Relaxed structures: Fm-3m Ag(111) on I41/amd TiO2(101)

8 cells of Ag(111) on 3 of TiO2(101), with [3-2-1] along [1-3-1]; the film is strained by +2.4% and −1.7% in the plane and −0.1% along its normal. The learned potential PET-MAD placed the film on the substrate, for up to three pairs of terminations. DFT then relaxed up to 6 Å on each side of the interface, with the rest of the substrate held and the rest of the film rigid, and the same atoms of each slab alone.

The strained slab of Fm-3m Ag(111) alone (Ag40), relaxed in r2SCAN+rVV10:
40
Lattice="-5.678 -5.1208 0 5.678 -5.1208 0 0 0 22.4" pbc="T T F"
Ag -0.974 -8.232 6.511
Ag 1.864 -8.23 6.513
Ag -2.396 -5.67 6.513
Ag 0.444 -5.67 6.512
Ag 3.282 -5.671 6.511
Ag -0.974 -3.111 6.513
Ag 1.865 -3.111 6.512
Ag 0.443 -0.549 6.512
Ag -2.396 -7.336 8.865
Ag 0.441 -7.337 8.867
Ag -3.816 -4.776 8.865
Ag -0.976 -4.776 8.865
Ag 1.866 -4.775 8.867
Ag 4.7 -4.779 8.865
Ag -2.392 -2.217 8.866
Ag 0.446 -2.214 8.866
Ag 0.442 -8.992 11.202
Ag -3.817 -6.431 11.202
Ag -0.978 -6.431 11.202
Ag 1.861 -6.431 11.202
Ag -2.397 -3.871 11.202
Ag 0.442 -3.871 11.202
Ag 3.281 -3.871 11.202
Ag -0.978 -1.31 11.202
Ag -0.977 -8.095 13.537
Ag 1.862 -8.095 13.537
Ag -2.396 -5.534 13.537
Ag 0.443 -5.534 13.537
Ag 3.282 -5.534 13.537
Ag -0.977 -2.974 13.537
Ag 1.862 -2.974 13.537
Ag 0.443 -0.414 13.537
Ag -2.397 -7.2 15.889
Ag 0.443 -7.201 15.889
Ag 3.281 -7.201 15.889
Ag -3.816 -4.64 15.889
Ag -0.977 -4.64 15.889
Ag 1.862 -4.64 15.889
Ag 4.701 -4.64 15.889
Ag 0.442 -2.08 15.889
